Relaxed point defects in TaW3 (Fm-3m)

Each is one defect in a periodic cell, named by the atoms that it adds and removes. Nearby atoms may have rearranged, and its site needn't be the most stable one. Unless it was free, the lattice is the bulk crystal's, which may come from another functional.

One interstitial S atom (STa16W48), relaxed in r2SCAN with the lattice free:
65
Lattice="6.473 -6.4064 -6.4064 6.473 6.4064 6.4064 6.473 -6.4068 6.4068" pbc="T T T"
W 6.476 -6.405 -3.212
Ta 6.476 -3.229 -3.207
W 9.712 -3.225 -3.199
W 11.299 -8.015 -1.605
W 8.091 -4.818 -1.607
W 1.652 -1.62 -1.609
W 4.877 -1.632 -1.604
W 8.074 -1.632 -1.604
W 11.299 -1.62 -1.609
Ta 6.476 -6.406 -0.008
W 9.712 -6.41 -0.015
W 6.476 -3.231 -0.002
Ta 9.712 -3.223 -0.012
W 3.318 -0.058 0.039
W 9.633 -0.058 0.039
Ta 12.949 -0.06 0.042
Ta 6.476 -0.031 0.013
W 12.949 -9.556 0.062
W 11.339 -8.026 1.591
W 8.125 -4.82 1.591
W 11.35 -4.815 1.578
W 4.856 -1.617 1.599
W 8.095 -1.617 1.599
W 11.329 -1.612 1.594
W 1.652 1.591 1.602
W 4.877 1.586 1.614
W 8.074 1.586 1.614
W 11.299 1.591 1.602
Ta 9.787 -6.466 3.152
Ta 16.11 -6.466 3.152
W 12.949 -6.431 3.186
Ta 6.476 -3.169 3.151
W 9.791 -3.171 3.153
Ta 12.949 -3.198 3.179
W 16.106 -3.171 3.153
Ta 3.239 -0.006 3.204
W 6.476 -0.017 3.212
Ta 9.712 -0.006 3.204
Ta 6.476 3.188 3.21
W 9.712 3.181 3.207
S 6.476 -4.818 4.8
W 8.597 -4.818 4.8
W 11.399 -4.818 4.8
W 14.498 -4.818 4.8
W 17.3 -4.818 4.8
W 8.125 -1.609 4.801
W 11.35 -1.597 4.797
W 14.547 -1.597 4.797
W 4.86 1.589 4.799
W 8.091 1.589 4.799
W 11.333 1.589 4.799
Ta 9.787 -3.17 6.447
W 12.949 -3.204 6.413
Ta 16.11 -3.17 6.447
Ta 6.476 -0.011 6.388
W 9.712 -0.003 6.391
W 6.476 3.194 6.386
Ta 9.712 3.184 6.394
W 8.086 -1.62 7.998
W 11.339 -1.61 8.008
W 14.559 -1.61 8.008
W 8.074 1.592 7.985
W 11.299 1.587 7.997
W 8.095 4.794 8
W 12.949 -0.08 9.537
